Relaxed crystal structures

NbSbO4 (Pna21), relaxed in PBEsol:
{"group": "Pna2_1", "cell": {"a": 5.549, "b": 4.921, "c": 11.813}, "sites": [["Sb", "4a", 0.9674, 0.0449, 0], ["Nb", "4a", 0.3886, 0.0122, 0.2526], ["O", "4a", 0.3185, 0.1665, 0.1046], ["O", "4a", 0.1327, 0.7212, 0.2117], ["O", "4a", 0.0728, 0.202, 0.316], ["O", "4a", 0.3499, 0.8361, 0.4141]]}

WSb2O6 (Pc), relaxed in r2SCAN:
{"group": "Pc", "cell": {"a": 9.298, "b": 4.961, "c": 5.612, "beta": 97.01}, "sites": [["W", "2a", 0, 0.2475, 0.032], ["Sb", "2a", 0.3289, 0.1948, 0.6254], ["Sb", "2a", 0.6655, 0.3001, 0.3575], ["O", "2a", 0.0592, 0.4702, 0.2767], ["O", "2a", 0.9437, 1.0297, 0.7039], ["O", "2a", 0.187, 0.1066, -0.0006], ["O", "2a", 0.815, 0.3962, 0.9642], ["O", "2a", 0.5638, 0.5595, 1.126], ["O", "2a", 0.4354, -0.0668, -0.1482]]}

TaSbO4 (Cc), relaxed in PBEsol:
{"group": "Cc", "cell": {"a": 12.092, "b": 4.914, "c": 5.545, "beta": 99.66}, "sites": [["Ta", "4a", 0.25, 0.2586, 0.012], ["Sb", "4a", -0.003, 0.2967, 0.2627], ["O", "4a", 0.2074, -0.0289, 0.7566], ["O", "4a", 0.3098, 0.5404, 0.2454], ["O", "4a", 0.099, 0.4149, 0.9522], ["O", "4a", 0.4099, 0.0882, 0.051]]}

VSbO4 (Cc), relaxed in r2SCAN:
{"group": "Cc", "cell": {"a": 11.61, "b": 4.763, "c": 5.487, "beta": 99.85}, "sites": [["V", "4a", 0.25, 0.2648, 0.04], ["Sb", "4a", -0.0034, 0.2958, 0.2459], ["O", "4a", 0.207, -0.0293, 0.7268], ["O", "4a", 0.3029, 0.5259, 0.2345], ["O", "4a", 0.0996, 0.4073, 0.9396], ["O", "4a", 0.4038, 0.0901, 0.0312]]}

Ta3Sb5O16 (P1), relaxed in r2SCAN:
{"group": "P1", "cell": {"a": 6.586, "b": 7.389, "c": 7.441, "alpha": 82.74, "beta": 112.4, "gamma": 83.16}, "sites": [["Sb", "1a", 0.5, 0.012, 0.002], ["Ta", "1a", 0.5013, 0.5332, 0.5058], ["Ta", "1a", 0.4793, 0.0271, 0.5007], ["Ta", "1a", 0.5288, 0.5107, 0.0155], ["Sb", "1a", 1.0378, 0.2694, 0.9867], ["Sb", "1a", 0.9706, 0.8194, 0.4772], ["Sb", "1a", 0.9662, 0.2783, 0.5155], ["Sb", "1a", 1.0222, 0.7283, 0.0272], ["O", "1a", 0.4159, 0.2863, 0.4865], ["O", "1a", 0.4005, 0.772, 0.9983], ["O", "1a", 0.4262, 0.5574, 0.7219], ["O", "1a", 0.3812, 0.0651, 0.2006], ["O", "1a", 0.5981, 0.2522, 0.0165], ["O", "1a", 0.6176, 0.7677, 0.5041], ["O", "1a", 0.592, 0.9772, 0.787], ["O", "1a", 0.6363, 0.4686, 0.3083], ["O", "1a", 0.2076, 0.6535, 0.3138], ["O", "1a", 0.1861, 0.1505, 0.8189], ["O", "1a", 0.2061, 0.483, 0.9937], ["O", "1a", 0.1859, 0.9927, 0.4683], ["O", "1a", 0.8094, 0.8837, 0.1852], ["O", "1a", 0.8263, 0.3883, 0.6897], ["O", "1a", 0.8041, 0.0608, 0.5101], ["O", "1a", 0.824, 0.5443, 0.0366]]}

TaSbO4 (P-1), relaxed in r2SCAN:
{"group": "P-1", "cell": {"a": 6.589, "b": 7.4, "c": 7.469, "alpha": 97.28, "beta": 112.38, "gamma": 96.42}, "sites": [["Ta", "2i", 0.0001, 0.2645, 0.2438], ["Ta", "2i", 0.0353, 0.7621, 0.2673], ["Sb", "2i", 0.4593, 0.448, 0.7257], ["Sb", "2i", 0.4675, 0.9942, 0.769], ["O", "2i", 0.0734, 0.2886, 0.0275], ["O", "2i", 0.0882, 0.0177, 0.2659], ["O", "2i", 0.1122, 0.4985, 0.7523], ["O", "2i", 0.1296, 0.7956, 0.5547], ["O", "2i", 0.292, 0.3829, 0.4387], ["O", "2i", 0.2965, 0.2071, 0.7591], ["O", "2i", 0.3216, 0.8791, 0.9365], ["O", "2i", 0.3262, 0.7273, 0.2877]]}
